Relaxed structures: Si0.78125Ge0.21875/Si on Si0.78125Ge0.21875(001)

Each layer is strained to the substrate's lattice, and an alloy is one quasirandom cell.

A superlattice of the two layers (Ge9Si87), relaxed in r2SCAN:
96
Lattice="7.7499 0 0 0 7.7499 0 0 0 32.5911" pbc="T T T"
Si 3.882 0.003 0.69
Si 7.744 0.004 0.682
Ge 3.88 3.873 0.696
Si 7.745 3.871 0.696
Si 1.933 0.022 2.016
Si 5.818 7.749 2.049
Si 1.913 3.853 2.056
Si 5.837 3.876 2.08
Si 1.931 1.923 3.401
Si 5.82 1.929 3.412
Ge 1.931 5.826 3.411
Si 5.821 5.821 3.422
Si 3.872 1.909 4.743
Si 0.004 1.93 4.769
Si 3.895 5.842 4.779
Si 7.731 5.821 4.799
Si 3.878 0.013 6.145
Si 7.748 0.007 6.139
Si 0.022 3.869 6.119
Ge 3.852 3.865 6.124
Si 1.929 0.021 7.488
Si 5.821 0.026 7.493
Si 1.909 3.855 7.514
Ge 5.843 3.851 7.521
Si 1.904 1.929 8.865
Si 5.845 1.905 8.888
Ge 1.929 5.82 8.89
Ge 5.82 5.849 8.914
Ge 3.873 1.906 10.232
Si 0.001 1.927 10.262
Si 0.005 5.821 10.312
Si 3.869 5.84 10.285
Si 0.002 0.01 11.644
Si 7.746 3.863 11.631
Ge 3.878 3.887 11.651
Si 3.872 7.737 11.659
Si 1.932 0.025 12.992
Si 5.817 0.001 13.003
Si 1.909 3.848 13.003
Si 5.841 3.872 13.023
Si 1.933 1.935 14.369
Si 5.816 1.933 14.365
Ge 1.929 5.813 14.367
Si 5.822 5.815 14.365
Si 3.876 1.937 15.712
Si 7.748 1.932 15.722
Si 3.9 5.812 15.73
Si 7.725 5.816 15.748
Si 3.879 0.003 17.069
Si 7.745 0.004 17.083
Si 3.88 3.872 17.071
Si 7.745 3.87 17.076
Si 1.94 0 18.421
Si 5.809 0.005 18.43
Si 1.94 3.874 18.417
Si 5.81 3.869 18.426
Si 1.939 1.938 19.771
Si 5.811 1.938 19.781
Si 1.939 5.811 19.771
Si 5.811 5.811 19.772
Si 0.002 1.937 21.124
Si 3.873 1.938 21.126
Si 0 5.813 21.121
Si 3.875 5.812 21.123
Si 0.001 -0.001 22.474
Si 3.874 -0.001 22.474
Si 0.001 3.875 22.473
Si 3.874 3.876 22.474
Si 1.937 0 23.824
Si 5.812 0 23.824
Si 1.937 3.875 23.824
Si 5.812 3.875 23.823
Si 1.938 1.938 25.174
Si 5.812 1.938 25.174
Si 1.938 5.812 25.174
Si 5.812 5.812 25.174
Si 0 1.939 26.523
Si 3.875 1.938 26.525
Si 0 5.811 26.522
Si 3.874 5.812 26.524
Si 0.001 -0.001 27.869
Si 3.874 0 27.874
Si 0.001 3.876 27.875
Si 3.874 3.876 27.875
Si 1.934 0 29.223
Si 1.937 3.875 29.228
Si 5.812 3.877 29.224
Si 5.816 7.749 29.219
Si 1.935 1.935 30.577
Si 5.815 1.935 30.566
Si 1.934 5.815 30.577
Si 5.816 5.815 30.575
Si 3.881 1.916 31.908
Si 7.744 1.94 31.926
Si 3.876 5.835 31.915
Si 7.749 5.81 31.933
